Relaxed surfaces of Pr3Pt8Pb (R3m)

Miller indices refer to the conventional cell with roughly a = 5.5 Å, c = 27.0 Å. A slab's termination, or an adsorbate's site, needn't be the most stable one. Unless it was free, the lattice is the bulk crystal's, which may come from another functional.

A (0001) slab (1 Pb, 3 Pr and 8 Pt atoms), relaxed in RPBE with the first 6 atoms held:
12
Lattice="5.5867 0 0 -2.7933 4.8382 0 0 0 22.5945" pbc="T T F"
Pb 0 0 6.332
Pt 0 3.225 6.881
Pr 2.793 1.613 7.257
Pt 0 1.634 9.129
Pt -1.378 4.021 9.129
Pt 1.378 4.021 9.129
Pr 2.793 1.613 10.763
Pt 0 0 11.318
Pr 0 3.225 12.261
Pt 1.419 0.82 13.472
Pt 4.167 0.82 13.472
Pt 2.793 3.199 13.472

A (0001) slab with H added as an adsorbate (1 H, 1 Pb, 3 Pr and 8 Pt atoms), relaxed in RPBE with the first 6 atoms held:
13
Lattice="5.5867 0 0 -2.7933 4.8382 0 0 0 22.5945" pbc="T T F"
Pt 1.421 0.821 6.617
Pt 4.165 0.821 6.617
Pt 2.793 3.197 6.617
Pr 0 3.225 7.833
Pt 0 0 8.757
Pr 2.793 1.613 9.363
Pt 0 1.627 10.976
Pt -1.388 4.031 10.985
Pt 1.388 4.031 10.985
Pr 2.793 1.615 12.81
Pt 0 3.215 13.32
Pb 0 0.004 13.668
H 0 3.188 14.922

A (0001) slab with H added as an adsorbate (1 H, 1 Pb, 3 Pr and 8 Pt atoms), relaxed in RPBE with the first 6 atoms held:
13
Lattice="5.5867 0 0 -2.7933 4.8382 0 0 0 22.5945" pbc="T T F"
Pb 0 0 6.332
Pt 0 3.225 6.881
Pr 2.793 1.613 7.257
Pt 0 1.634 9.129
Pt -1.378 4.021 9.129
Pt 1.378 4.021 9.129
Pr 2.793 1.613 10.777
Pt 0 0 11.329
Pr 0 3.225 12.256
Pt 1.398 0.807 13.51
Pt 4.189 0.807 13.509
Pt 2.793 3.224 13.509
H 2.792 1.61 14.474

A (0001) slab (1 Pb, 3 Pr and 8 Pt atoms), relaxed in RPBE with the first 6 atoms held:
12
Lattice="5.5867 0 0 -2.7933 4.8382 0 0 0 22.5945" pbc="T T F"
Pt 1.421 0.821 6.617
Pt 4.165 0.821 6.617
Pt 2.793 3.197 6.617
Pr 0 3.225 7.833
Pt 0 0 8.757
Pr 2.793 1.613 9.363
Pt 0 1.614 10.973
Pt -1.398 4.036 10.979
Pt 1.398 4.036 10.979
Pr 2.793 1.615 12.838
Pt 0 3.217 13.209
Pb 0 0.004 13.79

A (0001) slab with CO added as an adsorbate (1 C, 1 O, 1 Pb, 3 Pr and 8 Pt atoms), relaxed in RPBE with the first 6 atoms held:
14
Lattice="5.5867 0 0 -2.7933 4.8382 0 0 0 22.5945" pbc="T T F"
Pt 1.421 0.821 6.617
Pt 4.165 0.821 6.617
Pt 2.793 3.197 6.617
Pr 0 3.225 7.833
Pt 0 0 8.757
Pr 2.793 1.613 9.363
Pt -0.001 1.631 10.997
Pt -1.382 4.023 10.996
Pt 1.38 4.023 10.997
Pr 2.791 1.614 12.733
Pt -0.002 3.227 13.374
Pb 5.584 0.001 13.557
C -0.008 3.231 15.244
O -0.013 3.235 16.411

A (0001) slab with CO added as an adsorbate (1 C, 1 O, 1 Pb, 3 Pr and 8 Pt atoms), relaxed in RPBE with the first 6 atoms held:
14
Lattice="5.5867 0 0 -2.7933 4.8382 0 0 0 22.5945" pbc="T T F"
Pb 0 0 6.332
Pt 0 3.225 6.881
Pr 2.793 1.613 7.257
Pt 0 1.634 9.129
Pt -1.378 4.021 9.129
Pt 1.378 4.021 9.129
Pr 2.793 1.656 10.721
Pt 2.793 4.729 11.353
Pr -0.001 3.346 12.171
Pt 1.432 1.055 13.381
Pt 4.151 1.056 13.38
Pt 2.79 3.506 13.752
C 2.779 3.125 15.603
O 2.769 2.931 16.745
